Relaxed structures from a DFT study of an adlayer of NH on Al/Ru-terminated RuAl(110)

They can include metastable forms and reference structures, such as a clean host or a free molecule. Learned potentials proposed many of the starting structures, and made any amorphous part.

A slab (Al32H8N8Ru32), relaxed in rev-vdW-DF2 with the first 32 atoms held:
80
Lattice="10.3674 0 0 -3.4558 9.7744 0 0 0 22.5" pbc="T T F"
Ru 0.864 1.222 6
Al 3.456 1.222 6
Ru 6.048 1.222 6
Al 8.639 1.222 6
Al 0 3.665 6
Ru 2.592 3.665 6
Al 5.184 3.665 6
Ru 7.776 3.665 6
Ru -0.864 6.109 6
Al 1.728 6.109 6
Ru 4.32 6.109 6
Al 6.912 6.109 6
Al -1.728 8.553 6
Ru 0.864 8.553 6
Al 3.456 8.553 6
Ru 6.048 8.553 6
Al 0 0 8.116
Ru 2.592 0 8.116
Al 5.184 0 8.116
Ru 7.776 0 8.116
Ru -0.864 2.444 8.116
Al 1.728 2.444 8.116
Ru 4.32 2.444 8.116
Al 6.912 2.444 8.116
Al -1.728 4.887 8.116
Ru 0.864 4.887 8.116
Al 3.456 4.887 8.116
Ru 6.048 4.887 8.116
Ru -2.592 7.331 8.116
Al 0 7.331 8.116
Ru 2.592 7.331 8.116
Al 5.184 7.331 8.116
Ru 0.847 1.229 10.21
Al 3.466 1.212 10.151
Al 8.629 1.222 10.17
Al 0.009 3.686 10.18
Ru 2.609 3.667 10.236
Al 5.196 3.652 10.216
Al 1.72 6.11 10.158
Ru 4.326 6.097 10.245
Al 6.937 6.11 10.169
Al -1.724 8.546 10.203
Al 3.443 8.547 10.191
Ru 6.035 8.559 10.25
Ru 6.063 1.22 10.305
Ru 7.781 3.654 10.291
Ru -0.856 6.112 10.267
Ru 0.867 8.552 10.26
Ru 2.572 0.026 12.312
Al 0.067 0.072 12.344
Al 5.104 0.054 12.323
Ru 4.173 2.447 12.329
Ru 0.886 4.825 12.3
Ru 5.971 4.986 12.33
Al 8.523 5.014 12.315
Al 0.133 7.215 12.324
Ru 2.66 7.296 12.3
Ru 7.748 7.389 12.325
Ru 4.407 9.766 12.346
Al 1.663 2.333 12.362
Ru -0.827 2.406 12.354
Al 6.809 2.482 12.384
Al 3.372 4.896 12.447
Al 5.257 7.388 12.45
N 8.074 1.654 13.515
N 5.593 3.349 13.505
N 2.512 3.569 13.496
N -0.658 4.14 13.472
N 4.325 6.134 13.496
N -1.042 8.106 13.458
N 6.167 8.652 13.537
N 2.826 8.972 13.476
H 8.122 1.617 14.538
H 2.503 3.539 14.52
H 5.313 3.555 14.468
H -0.546 4.077 14.487
H 4.334 6.14 14.522
H -1.172 8.24 14.464
H 2.99 8.854 14.479
H 6.176 8.664 14.562

A slab (Al32H8N8Ru32), relaxed in rev-vdW-DF2 with the first 32 atoms held:
80
Lattice="10.3674 0 0 -3.4558 9.7744 0 0 0 22.5" pbc="T T F"
Ru 0.864 1.222 6
Al 3.456 1.222 6
Ru 6.048 1.222 6
Al 8.639 1.222 6
Al 0 3.665 6
Ru 2.592 3.665 6
Al 5.184 3.665 6
Ru 7.776 3.665 6
Ru -0.864 6.109 6
Al 1.728 6.109 6
Ru 4.32 6.109 6
Al 6.912 6.109 6
Al -1.728 8.553 6
Ru 0.864 8.553 6
Al 3.456 8.553 6
Ru 6.048 8.553 6
Al 0 0 8.116
Ru 2.592 0 8.116
Al 5.184 0 8.116
Ru 7.776 0 8.116
Ru -0.864 2.444 8.116
Al 1.728 2.444 8.116
Ru 4.32 2.444 8.116
Al 6.912 2.444 8.116
Al -1.728 4.887 8.116
Ru 0.864 4.887 8.116
Al 3.456 4.887 8.116
Ru 6.048 4.887 8.116
Ru -2.592 7.331 8.116
Al 0 7.331 8.116
Ru 2.592 7.331 8.116
Al 5.184 7.331 8.116
Al 3.46 1.22 10.183
Al 8.625 1.237 10.17
Al -0.005 3.676 10.199
Ru 2.582 3.664 10.22
Al 5.183 3.654 10.176
Al 1.722 6.127 10.161
Ru 4.322 6.108 10.227
Al 6.903 6.093 10.184
Al 3.441 8.541 10.184
Ru 6.056 8.548 10.226
Al -1.706 8.563 10.179
Ru 0.847 1.232 10.255
Ru 6.059 1.208 10.252
Ru 7.779 3.675 10.307
Ru -0.877 6.109 10.294
Ru 0.865 8.56 10.274
Al 5.009 0.115 12.333
Ru 9.541 2.333 12.347
Ru 4.233 2.514 12.257
Al 6.733 2.56 12.325
Ru 0.987 4.83 12.308
Ru 6.007 4.976 12.335
Al 0.173 7.252 12.337
Ru 2.662 7.325 12.305
Al 5.239 7.439 12.34
Ru -0.941 9.732 12.317
Ru 4.353 9.767 12.342
Al -1.703 4.832 12.385
Al 3.508 4.964 12.449
Ru 7.749 7.355 12.363
Al 6.848 9.677 12.359
Al 1.713 2.311 12.453
N 2.609 3.636 13.439
N 7.924 1.686 13.482
N -0.456 4.03 13.5
N 7.447 5.733 13.53
N 4.408 6.245 13.519
N -1.056 8.07 13.502
N 2.775 9.035 13.458
N 0.8 1.065 13.551
H 7.965 1.627 14.504
H 2.642 3.624 14.463
H -0.243 3.86 14.486
H 7.351 5.811 14.546
H 4.427 6.262 14.543
H -1.158 8.155 14.516
H 2.878 8.982 14.475
H 0.781 1.035 14.575

A slab (Al32H10N10Ru32), relaxed in rev-vdW-DF2 with the first 32 atoms held:
84
Lattice="10.3674 0 0 -3.4558 9.7744 0 0 0 22.5" pbc="T T F"
Ru 0.864 1.222 6
Al 3.456 1.222 6
Ru 6.048 1.222 6
Al 8.639 1.222 6
Al 0 3.665 6
Ru 2.592 3.665 6
Al 5.184 3.665 6
Ru 7.776 3.665 6
Ru -0.864 6.109 6
Al 1.728 6.109 6
Ru 4.32 6.109 6
Al 6.912 6.109 6
Al -1.728 8.553 6
Ru 0.864 8.553 6
Al 3.456 8.553 6
Ru 6.048 8.553 6
Al 0 0 8.116
Ru 2.592 0 8.116
Al 5.184 0 8.116
Ru 7.776 0 8.116
Ru -0.864 2.444 8.116
Al 1.728 2.444 8.116
Ru 4.32 2.444 8.116
Al 6.912 2.444 8.116
Al -1.728 4.887 8.116
Ru 0.864 4.887 8.116
Al 3.456 4.887 8.116
Ru 6.048 4.887 8.116
Ru -2.592 7.331 8.116
Al 0 7.331 8.116
Ru 2.592 7.331 8.116
Al 5.184 7.331 8.116
Ru 0.857 1.217 10.24
Al 3.478 1.206 10.153
Al 8.632 1.228 10.172
Al -0.016 3.677 10.167
Ru 2.595 3.673 10.24
Al 5.196 3.656 10.209
Al 1.72 6.115 10.172
Ru 4.313 6.104 10.24
Al 6.933 6.094 10.153
Al -1.715 8.544 10.209
Al 3.44 8.564 10.167
Ru 6.05 8.561 10.24
Ru 6.065 1.228 10.303
Ru 7.775 3.647 10.303
Ru -0.847 6.116 10.303
Ru 0.863 8.534 10.303
Ru 2.541 0.066 12.328
Al 5.078 0.074 12.308
Ru -0.78 2.397 12.324
Ru 4.24 2.469 12.328
Ru 0.935 4.824 12.324
Ru 5.997 4.954 12.328
Al 8.534 4.962 12.308
Ru 2.676 7.285 12.324
Ru 7.696 7.356 12.328
Ru 4.391 9.711 12.324
Al 10.366 0.001 12.393
Al 1.751 2.427 12.396
Al 6.868 2.475 12.398
Al 3.454 4.888 12.393
Al 5.207 7.315 12.396
Al -0.044 7.362 12.398
N 0.898 1.196 13.512
N 8.085 1.614 13.488
N 5.643 3.34 13.524
N 2.626 3.643 13.512
N -0.654 4.128 13.469
N 4.354 6.084 13.512
N 1.173 6.501 13.488
N -1.268 8.228 13.524
N 6.083 8.529 13.512
N 2.802 9.015 13.469
H 0.917 1.197 14.536
H 8.257 1.493 14.489
H 2.63 3.625 14.536
H 5.342 3.553 14.479
H -0.526 4.037 14.48
H 4.372 6.084 14.536
H 1.345 6.381 14.489
H -1.57 8.441 14.479
H 6.089 8.511 14.536
H 2.93 8.925 14.48

A slab (Al32H10N10Ru32), relaxed in rev-vdW-DF2 with the first 32 atoms held:
84
Lattice="10.3674 0 0 -3.4558 9.7744 0 0 0 22.5" pbc="T T F"
Ru 0.864 1.222 6
Al 3.456 1.222 6
Ru 6.048 1.222 6
Al 8.639 1.222 6
Al 0 3.665 6
Ru 2.592 3.665 6
Al 5.184 3.665 6
Ru 7.776 3.665 6
Ru -0.864 6.109 6
Al 1.728 6.109 6
Ru 4.32 6.109 6
Al 6.912 6.109 6
Al -1.728 8.553 6
Ru 0.864 8.553 6
Al 3.456 8.553 6
Ru 6.048 8.553 6
Al 0 0 8.116
Ru 2.592 0 8.116
Al 5.184 0 8.116
Ru 7.776 0 8.116
Ru -0.864 2.444 8.116
Al 1.728 2.444 8.116
Ru 4.32 2.444 8.116
Al 6.912 2.444 8.116
Al -1.728 4.887 8.116
Ru 0.864 4.887 8.116
Al 3.456 4.887 8.116
Ru 6.048 4.887 8.116
Ru -2.592 7.331 8.116
Al 0 7.331 8.116
Ru 2.592 7.331 8.116
Al 5.184 7.331 8.116
Al 6.933 6.094 10.146
Al 3.436 8.567 10.145
Al 3.488 1.199 10.172
Al 8.628 1.216 10.187
Al -0.032 3.688 10.172
Al 5.195 3.671 10.187
Al 1.73 6.122 10.187
Ru 4.318 6.106 10.215
Al -1.729 8.54 10.187
Ru 6.05 8.555 10.215
Ru 0.871 1.231 10.265
Ru 6.054 1.239 10.306
Ru 7.77 3.648 10.306
Ru 2.585 3.656 10.265
Ru -0.85 6.12 10.306
Ru 0.85 8.542 10.306
Ru 2.544 0.066 12.339
Ru -0.785 2.42 12.338
Ru 4.241 2.466 12.338
Ru 0.913 4.821 12.338
Ru 5.98 4.961 12.301
Al 8.519 4.972 12.331
Ru 2.685 7.291 12.302
Ru 7.683 7.37 12.302
Al 1.849 9.689 12.331
Ru 4.388 9.7 12.302
Al 0.018 0.024 12.391
Al 1.728 2.443 12.425
Al 6.912 2.443 12.396
Al 3.439 4.863 12.391
Al 0.001 7.33 12.396
Al 5.184 7.33 12.391
N 4.124 0.749 13.501
N 0.868 1.226 13.543
N 8.102 1.545 13.502
N 5.723 3.34 13.502
N 2.59 3.66 13.543
N -0.666 4.136 13.5
N 4.312 6.096 13.483
N 1.244 6.508 13.502
N -1.242 8.152 13.502
N 6.057 8.565 13.483
H 3.997 0.839 14.513
H 8.336 1.403 14.487
H 5.491 3.482 14.488
H -0.538 4.046 14.512
H 4.318 6.104 14.507
H 1.456 6.335 14.487
H -1.452 8.324 14.488
H 6.051 8.557 14.506
H 0.867 1.226 14.568
H 2.59 3.661 14.568

A slab (Al32H10N10Ru32), relaxed in rev-vdW-DF2 with the first 32 atoms held:
84
Lattice="10.3674 0 0 -3.4558 9.7744 0 0 0 22.5" pbc="T T F"
Ru 0.864 1.222 6
Al 3.456 1.222 6
Ru 6.048 1.222 6
Al 8.639 1.222 6
Al 0 3.665 6
Ru 2.592 3.665 6
Al 5.184 3.665 6
Ru 7.776 3.665 6
Ru -0.864 6.109 6
Al 1.728 6.109 6
Ru 4.32 6.109 6
Al 6.912 6.109 6
Al -1.728 8.553 6
Ru 0.864 8.553 6
Al 3.456 8.553 6
Ru 6.048 8.553 6
Al 0 0 8.116
Ru 2.592 0 8.116
Al 5.184 0 8.116
Ru 7.776 0 8.116
Ru -0.864 2.444 8.116
Al 1.728 2.444 8.116
Ru 4.32 2.444 8.116
Al 6.912 2.444 8.116
Al -1.728 4.887 8.116
Ru 0.864 4.887 8.116
Al 3.456 4.887 8.116
Ru 6.048 4.887 8.116
Ru -2.592 7.331 8.116
Al 0 7.331 8.116
Ru 2.592 7.331 8.116
Al 5.184 7.331 8.116
Al 3.465 1.207 10.146
Al 1.719 6.123 10.146
Ru 0.844 1.228 10.244
Al 8.617 1.232 10.174
Al 5.188 3.646 10.184
Al -0.003 3.684 10.184
Ru 2.592 3.665 10.22
Ru 4.34 6.103 10.244
Al 6.934 6.099 10.174
Al -1.704 8.55 10.182
Al 3.433 8.554 10.182
Ru 6.055 1.226 10.305
Ru 7.776 3.665 10.341
Ru -0.871 6.105 10.305
Ru 0.864 8.552 10.268
Ru 6.048 8.553 10.268
Ru 2.548 0.028 12.29
Al 5.059 0.067 12.323
Ru 4.229 2.486 12.303
Ru 0.953 4.845 12.303
Al 0.124 7.264 12.324
Ru 2.635 7.304 12.29
Ru 7.71 7.366 12.343
Ru 4.385 9.74 12.343
Ru -0.78 2.36 12.352
Al 1.755 2.397 12.395
Al 6.877 2.441 12.392
Al -1.694 4.891 12.392
Al 3.428 4.935 12.395
Ru 5.963 4.971 12.352
Al 5.173 7.359 12.409
Al -3.445 9.747 12.409
N 0.893 1.184 13.519
N 8.1 1.61 13.532
N 5.645 3.288 13.508
N 2.592 3.665 13.478
N -0.463 4.044 13.508
N 7.45 5.721 13.532
N 4.292 6.146 13.519
N -1.051 8.119 13.47
N 6.048 8.552 13.546
N 2.779 8.987 13.47
H 0.893 1.184 14.543
H 8.248 1.481 14.537
H 5.42 3.445 14.494
H 2.592 3.665 14.502
H -0.238 3.887 14.495
H 7.301 5.852 14.536
H 4.293 6.146 14.543
H -1.218 8.236 14.472
H 2.944 8.871 14.472
H 6.048 8.552 14.57

A slab (Al32H10N10Ru32), relaxed in rev-vdW-DF2 with the first 32 atoms held:
84
Lattice="10.3674 0 0 -3.4558 9.7744 0 0 0 22.5" pbc="T T F"
Ru 0.864 1.222 6
Al 3.456 1.222 6
Ru 6.048 1.222 6
Al 8.639 1.222 6
Al 0 3.665 6
Ru 2.592 3.665 6
Al 5.184 3.665 6
Ru 7.776 3.665 6
Ru -0.864 6.109 6
Al 1.728 6.109 6
Ru 4.32 6.109 6
Al 6.912 6.109 6
Al -1.728 8.553 6
Ru 0.864 8.553 6
Al 3.456 8.553 6
Ru 6.048 8.553 6
Al 0 0 8.116
Ru 2.592 0 8.116
Al 5.184 0 8.116
Ru 7.776 0 8.116
Ru -0.864 2.444 8.116
Al 1.728 2.444 8.116
Ru 4.32 2.444 8.116
Al 6.912 2.444 8.116
Al -1.728 4.887 8.116
Ru 0.864 4.887 8.116
Al 3.456 4.887 8.116
Ru 6.048 4.887 8.116
Ru -2.592 7.331 8.116
Al 0 7.331 8.116
Ru 2.592 7.331 8.116
Al 5.184 7.331 8.116
Al 3.477 1.221 10.183
Al 8.62 1.235 10.169
Al -0.019 3.679 10.169
Ru 2.577 3.66 10.242
Al 5.205 3.672 10.162
Al 1.713 6.116 10.172
Ru 4.307 6.118 10.217
Al 6.912 6.087 10.162
Al -1.72 8.532 10.183
Al 3.444 8.565 10.172
Ru 6.047 8.569 10.242
Ru 0.876 1.213 10.269
Ru 6.043 1.216 10.309
Ru 7.79 3.655 10.26
Ru -0.86 6.115 10.309
Ru 0.864 8.553 10.343
Ru -0.816 2.41 12.313
Ru 4.249 2.471 12.318
Al 6.795 2.563 12.321
Ru 0.936 4.821 12.33
Ru 5.992 4.927 12.258
Al 8.488 4.957 12.322
Ru 2.715 7.244 12.329
Ru 7.726 7.389 12.318
Ru 4.406 9.729 12.33
Al -0.002 0.025 12.41
Ru 2.53 0.044 12.378
Al 5.189 0.025 12.394
Al 1.703 2.437 12.41
Al 3.487 4.832 12.389
Al -0.022 7.317 12.394
Al 5.247 7.32 12.389
N 3.981 0.905 13.542
N 7.971 1.698 13.459
N 2.609 3.636 13.519
N -0.671 4.137 13.459
N 4.388 6.061 13.464
N 1.21 6.488 13.5
N -1.254 8.163 13.542
N 6.081 8.547 13.519
N 2.926 8.915 13.5
N 0.873 1.216 13.551
H 3.752 1.077 14.526
H 8.117 1.619 14.469
H 2.615 3.633 14.543
H -0.549 4.026 14.469
H 4.416 6.041 14.487
H 1.372 6.351 14.501
H -1.493 8.322 14.526
H 6.086 8.542 14.543
H 3.109 8.807 14.501
H 0.88 1.211 14.576

A slab (Al32H12N12Ru32), relaxed in rev-vdW-DF2 with the first 32 atoms held:
88
Lattice="10.3674 0 0 -3.4558 9.7744 0 0 0 22.5" pbc="T T F"
Ru 0.864 1.222 6
Al 3.456 1.222 6
Ru 6.048 1.222 6
Al 8.639 1.222 6
Al 0 3.665 6
Ru 2.592 3.665 6
Al 5.184 3.665 6
Ru 7.776 3.665 6
Ru -0.864 6.109 6
Al 1.728 6.109 6
Ru 4.32 6.109 6
Al 6.912 6.109 6
Al -1.728 8.553 6
Ru 0.864 8.553 6
Al 3.456 8.553 6
Ru 6.048 8.553 6
Al 0 0 8.116
Ru 2.592 0 8.116
Al 5.184 0 8.116
Ru 7.776 0 8.116
Ru -0.864 2.444 8.116
Al 1.728 2.444 8.116
Ru 4.32 2.444 8.116
Al 6.912 2.444 8.116
Al -1.728 4.887 8.116
Ru 0.864 4.887 8.116
Al 3.456 4.887 8.116
Ru 6.048 4.887 8.116
Ru -2.592 7.331 8.116
Al 0 7.331 8.116
Ru 2.592 7.331 8.116
Al 5.184 7.331 8.116
Al 3.436 1.236 10.161
Al 8.657 1.209 10.161
Al 0.018 3.653 10.161
Al 5.163 3.68 10.161
Al 1.746 6.097 10.161
Al 6.891 6.123 10.161
Al 3.473 8.54 10.161
Al -1.748 8.567 10.161
Ru 0.863 1.223 10.323
Ru 6.047 1.222 10.255
Ru 2.591 3.667 10.322
Ru 7.775 3.666 10.255
Ru -0.865 6.11 10.255
Ru 4.319 6.11 10.323
Ru 0.863 8.553 10.255
Ru 6.046 8.554 10.323
Ru 7.683 0.065 12.343
Ru 4.41 2.379 12.342
Ru 9.411 2.509 12.343
Ru 6.139 4.823 12.342
Ru 0.772 4.953 12.343
Ru -2.501 7.266 12.342
Ru 2.499 7.396 12.343
Ru -0.773 9.71 12.342
Al 0 0 12.372
Al 5.183 0 12.386
Al 1.728 2.444 12.372
Al 6.911 2.444 12.386
Al -1.729 4.888 12.386
Al 3.455 4.887 12.372
Al 0 7.332 12.386
Al 5.184 7.331 12.372
N 9.168 0.848 13.516
N 6.046 1.223 13.514
N 2.927 1.596 13.516
N 0.529 3.292 13.516
N 7.775 3.666 13.514
N 4.655 4.04 13.516
N 2.256 5.735 13.516
N -0.865 6.11 13.514
N 6.383 6.483 13.517
N 3.984 8.179 13.516
N 0.864 8.552 13.514
N -2.257 8.927 13.516
H 8.994 0.972 14.518
H 6.045 1.223 14.539
H 3.101 1.473 14.517
H 0.356 3.415 14.518
H 7.774 3.666 14.539
H 4.83 3.916 14.518
H 2.082 5.858 14.518
H -0.865 6.111 14.539
H 6.559 6.359 14.518
H 3.811 8.302 14.518
H 0.865 8.551 14.539
H -2.082 8.803 14.518

A slab (Al32H12N12Ru32), relaxed in rev-vdW-DF2 with the first 32 atoms held:
88
Lattice="10.3674 0 0 -3.4558 9.7744 0 0 0 22.5" pbc="T T F"
Ru 0.864 1.222 6
Al 3.456 1.222 6
Ru 6.048 1.222 6
Al 8.639 1.222 6
Al 0 3.665 6
Ru 2.592 3.665 6
Al 5.184 3.665 6
Ru 7.776 3.665 6
Ru -0.864 6.109 6
Al 1.728 6.109 6
Ru 4.32 6.109 6
Al 6.912 6.109 6
Al -1.728 8.553 6
Ru 0.864 8.553 6
Al 3.456 8.553 6
Ru 6.048 8.553 6
Al 0 0 8.116
Ru 2.592 0 8.116
Al 5.184 0 8.116
Ru 7.776 0 8.116
Ru -0.864 2.444 8.116
Al 1.728 2.444 8.116
Ru 4.32 2.444 8.116
Al 6.912 2.444 8.116
Al -1.728 4.887 8.116
Ru 0.864 4.887 8.116
Al 3.456 4.887 8.116
Ru 6.048 4.887 8.116
Ru -2.592 7.331 8.116
Al 0 7.331 8.116
Ru 2.592 7.331 8.116
Al 5.184 7.331 8.116
Al 3.506 1.189 10.101
Al 8.671 1.202 10.132
Al 0.029 3.642 10.133
Al 5.231 3.629 10.101
Al 1.76 6.089 10.133
Al 6.962 6.077 10.102
Al -1.681 8.516 10.101
Al 3.485 8.53 10.133
Ru 6.068 1.208 10.231
Ru 7.794 3.652 10.232
Ru -0.844 6.095 10.231
Ru 0.882 8.54 10.231
Ru 0.904 1.194 10.632
Ru 2.627 3.64 10.635
Ru 4.36 6.08 10.631
Ru 6.083 8.528 10.636
Ru 2.525 0.047 12.158
Ru 4.257 2.488 12.162
Ru 5.98 4.935 12.159
Ru 7.712 7.376 12.162
Al 5.1 0.058 12.334
Ru 7.7 0.053 12.269
Al 6.828 2.504 12.335
Ru 9.426 2.498 12.272
Ru 0.788 4.941 12.269
Al 8.554 4.946 12.335
Al -0.084 7.391 12.334
Ru 2.515 7.385 12.272
N 6.005 1.251 13.434
Al 1.931 2.301 13.369
N 7.741 3.69 13.438
Al 3.656 4.743 13.37
N -0.906 6.139 13.434
Al 5.387 7.189 13.37
N 0.835 8.573 13.436
Al -3.252 9.63 13.371
N 9.083 0.908 13.54
N 0.443 3.352 13.541
N 2.169 5.796 13.542
N 3.899 8.241 13.542
N 1.718 0.618 14.079
N 3.445 3.063 14.082
N 5.171 5.507 14.078
N 6.901 7.949 14.083
H 8.672 1.196 14.436
H 0.035 3.643 14.437
H 1.758 6.084 14.438
H 3.49 8.533 14.437
H 5.996 1.257 14.461
H 7.735 3.694 14.464
H -0.916 6.146 14.461
H 0.833 8.575 14.463
H 2.312 0.2 14.795
H 4.034 2.644 14.801
H 5.763 5.088 14.794
H 7.492 7.531 14.8

A slab (Al32H13N13Ru32), relaxed in rev-vdW-DF2 with the first 32 atoms held:
90
Lattice="10.3674 0 0 -3.4558 9.7744 0 0 0 22.5" pbc="T T F"
Ru 0.864 1.222 6
Al 3.456 1.222 6
Ru 6.048 1.222 6
Al 8.639 1.222 6
Al 0 3.665 6
Ru 2.592 3.665 6
Al 5.184 3.665 6
Ru 7.776 3.665 6
Ru -0.864 6.109 6
Al 1.728 6.109 6
Ru 4.32 6.109 6
Al 6.912 6.109 6
Al -1.728 8.553 6
Ru 0.864 8.553 6
Al 3.456 8.553 6
Ru 6.048 8.553 6
Al 0 0 8.116
Ru 2.592 0 8.116
Al 5.184 0 8.116
Ru 7.776 0 8.116
Ru -0.864 2.444 8.116
Al 1.728 2.444 8.116
Ru 4.32 2.444 8.116
Al 6.912 2.444 8.116
Al -1.728 4.887 8.116
Ru 0.864 4.887 8.116
Al 3.456 4.887 8.116
Ru 6.048 4.887 8.116
Ru -2.592 7.331 8.116
Al 0 7.331 8.116
Ru 2.592 7.331 8.116
Al 5.184 7.331 8.116
Ru 0.865 1.221 10.246
Al 3.461 1.242 10.178
Ru 6.049 1.221 10.225
Al 8.636 1.2 10.178
Al 0.019 3.676 10.178
Al 5.168 3.675 10.157
Ru 7.785 3.659 10.229
Ru -0.863 6.108 10.225
Al 1.744 6.096 10.157
Al 6.897 6.121 10.156
Al -1.745 8.541 10.178
Al 3.474 8.541 10.156
Ru 0.856 8.558 10.229
Ru 4.321 6.108 10.315
Ru 2.589 3.659 10.362
Ru 6.053 8.557 10.362
Al 5.177 0.008 12.319
Al 6.922 2.433 12.319
Ru 6.155 4.811 12.325
Al -1.715 4.881 12.319
Al -0.01 7.334 12.32
Ru 2.488 7.404 12.325
Ru 7.672 0.062 12.357
N 0.867 1.218 12.395
Ru 4.427 2.378 12.357
Al 3.497 4.941 12.382
Ru 0.77 4.964 12.357
Ru -2.495 7.251 12.357
Al 5.146 7.274 12.381
Ru 9.439 2.489 12.463
Ru -0.796 9.726 12.463
Al 1.933 2.729 12.713
Al 6.71 9.485 12.717
H 0.865 1.223 13.436
N 7.835 3.624 13.45
N 6.05 1.22 13.467
N 4.675 4.055 13.526
N 2.269 5.757 13.526
N -0.862 6.107 13.467
N 6.374 6.458 13.526
N 3.968 8.159 13.526
N 0.81 8.591 13.45
N 9.031 0.853 13.694
N 3.067 1.588 13.693
N 0.479 3.418 13.693
N -2.202 8.796 13.695
H 6.05 1.22 14.492
H 7.866 3.602 14.473
H 4.862 3.939 14.526
H 2.097 5.893 14.526
H -0.862 6.106 14.492
H 6.545 6.322 14.526
H 3.783 8.275 14.526
H 0.779 8.613 14.474
H 8.618 1.025 14.616
H 3.479 1.416 14.615
H 0.18 3.749 14.615
H -1.902 8.464 14.616

A slab (Al32H13N13Ru32), relaxed in rev-vdW-DF2 with the first 32 atoms held:
90
Lattice="10.3674 0 0 -3.4558 9.7744 0 0 0 22.5" pbc="T T F"
Ru 0.864 1.222 6
Al 3.456 1.222 6
Ru 6.048 1.222 6
Al 8.639 1.222 6
Al 0 3.665 6
Ru 2.592 3.665 6
Al 5.184 3.665 6
Ru 7.776 3.665 6
Ru -0.864 6.109 6
Al 1.728 6.109 6
Ru 4.32 6.109 6
Al 6.912 6.109 6
Al -1.728 8.553 6
Ru 0.864 8.553 6
Al 3.456 8.553 6
Ru 6.048 8.553 6
Al 0 0 8.116
Ru 2.592 0 8.116
Al 5.184 0 8.116
Ru 7.776 0 8.116
Ru -0.864 2.444 8.116
Al 1.728 2.444 8.116
Ru 4.32 2.444 8.116
Al 6.912 2.444 8.116
Al -1.728 4.887 8.116
Ru 0.864 4.887 8.116
Al 3.456 4.887 8.116
Ru 6.048 4.887 8.116
Ru -2.592 7.331 8.116
Al 0 7.331 8.116
Ru 2.592 7.331 8.116
Al 5.184 7.331 8.116
Al 3.534 1.159 10.087
Al 5.279 3.598 10.131
Al 1.81 6.051 10.148
Al 6.997 6.056 10.087
Al -1.623 8.478 10.098
Ru 6.055 1.171 10.232
Al 8.644 1.218 10.165
Al 0.074 3.615 10.156
Ru 7.826 3.676 10.232
Al 3.528 8.499 10.156
Ru -0.832 6.101 10.292
Ru 0.882 8.525 10.292
Ru 0.874 1.131 10.364
Ru 6.136 8.573 10.363
Ru 2.712 3.584 10.541
Ru 4.436 6.023 10.542
Ru 2.264 0.298 12.167
Ru 4.236 2.42 12.198
Ru 6.042 4.974 12.198
Ru 7.384 7.541 12.167
Ru 7.664 0.087 12.304
Al 6.804 2.52 12.281
Ru 9.384 2.52 12.304
Ru 0.831 4.865 12.283
Ru 2.602 7.369 12.283
Al -1.768 5.088 12.456
Al 1.525 9.745 12.456
Al 0.083 7.272 12.598
N -1.366 8.296 12.993
N 6.011 1.23 13.388
N 7.756 3.697 13.388
Al 3.813 4.635 13.388
Al 1.969 2.387 13.523
N 2.325 5.686 13.474
Al 5.318 7.123 13.524
N 8.96 0.996 13.646
N 0.429 3.324 13.563
N -0.521 5.827 13.638
N 1.244 8.323 13.637
N 3.921 8.262 13.563
Al -3.39 9.728 13.705
H -1.446 8.353 14.015
N 1.628 0.748 14.245
N 3.538 3.011 14.183
N 5.252 5.435 14.183
N 6.749 7.99 14.245
H 6.032 1.26 14.417
H -0.009 3.655 14.43
H 7.734 3.668 14.417
H 1.94 5.959 14.389
H 3.462 8.565 14.43
H 8.456 1.352 14.467
H -0.304 5.589 14.609
H 1.541 8.198 14.609
H 2.327 0.313 14.85
H 4.113 2.569 14.898
H 5.86 5.04 14.898
H 7.392 7.476 14.85

A slab (Al32H14N14Ru32), relaxed in rev-vdW-DF2 with the first 32 atoms held:
92
Lattice="10.3674 0 0 -3.4558 9.7744 0 0 0 22.5" pbc="T T F"
Ru 0.864 1.222 6
Al 3.456 1.222 6
Ru 6.048 1.222 6
Al 8.639 1.222 6
Al 0 3.665 6
Ru 2.592 3.665 6
Al 5.184 3.665 6
Ru 7.776 3.665 6
Ru -0.864 6.109 6
Al 1.728 6.109 6
Ru 4.32 6.109 6
Al 6.912 6.109 6
Al -1.728 8.553 6
Ru 0.864 8.553 6
Al 3.456 8.553 6
Ru 6.048 8.553 6
Al 0 0 8.116
Ru 2.592 0 8.116
Al 5.184 0 8.116
Ru 7.776 0 8.116
Ru -0.864 2.444 8.116
Al 1.728 2.444 8.116
Ru 4.32 2.444 8.116
Al 6.912 2.444 8.116
Al -1.728 4.887 8.116
Ru 0.864 4.887 8.116
Al 3.456 4.887 8.116
Ru 6.048 4.887 8.116
Ru -2.592 7.331 8.116
Al 0 7.331 8.116
Ru 2.592 7.331 8.116
Al 5.184 7.331 8.116
Al 3.444 1.23 10.144
Al 0.012 3.657 10.144
Ru 6.058 1.216 10.213
Al 8.655 1.227 10.165
Al 5.169 3.659 10.165
Ru 7.766 3.671 10.213
Ru -0.873 6.116 10.213
Al 1.728 6.092 10.165
Al 6.908 6.111 10.194
Ru 0.873 8.545 10.212
Al 3.459 8.55 10.194
Al -1.727 8.569 10.165
Ru 0.865 1.222 10.321
Ru 2.592 3.665 10.321
Ru 4.319 6.108 10.299
Ru 6.048 8.553 10.3
Ru 4.424 2.356 12.325
Al 6.912 2.443 12.262
Ru 9.4 2.53 12.325
Al 8.622 4.9 12.273
Ru 0.748 4.956 12.325
Al 0 7.331 12.262
Ru -0.747 9.705 12.325
Al 1.747 9.761 12.273
Al 1.728 2.443 12.363
Ru 7.7 0.038 12.502
Al 0.213 0.301 12.541
Al 3.243 4.586 12.54
Ru 6.124 4.848 12.502
N 4.352 6.153 12.496
Ru -2.53 7.272 12.502
Ru 2.531 7.389 12.502
N 6.017 8.508 12.497
N 6.085 1.205 13.416
N 7.739 3.681 13.416
N -0.891 6.138 13.416
N 0.892 8.523 13.416
N 2.93 1.594 13.513
N 0.527 3.293 13.513
H 4.095 5.792 13.467
H 6.272 8.87 13.468
Al 5.184 7.331 13.604
N 9.151 0.988 13.652
N 4.673 3.899 13.652
N 2.119 5.705 13.652
N -2.118 8.956 13.652
N 6.639 6.301 13.952
N 3.729 8.36 13.952
H 6.107 1.218 14.44
H 7.716 3.669 14.44
H -0.887 6.163 14.44
H 0.887 8.498 14.44
H 3.122 1.458 14.51
H 0.334 3.429 14.51
H 8.903 1.32 14.591
H 4.921 3.567 14.591
H 1.723 5.828 14.591
H -1.722 8.832 14.591
H 7.156 5.936 14.753
H 3.212 8.725 14.753
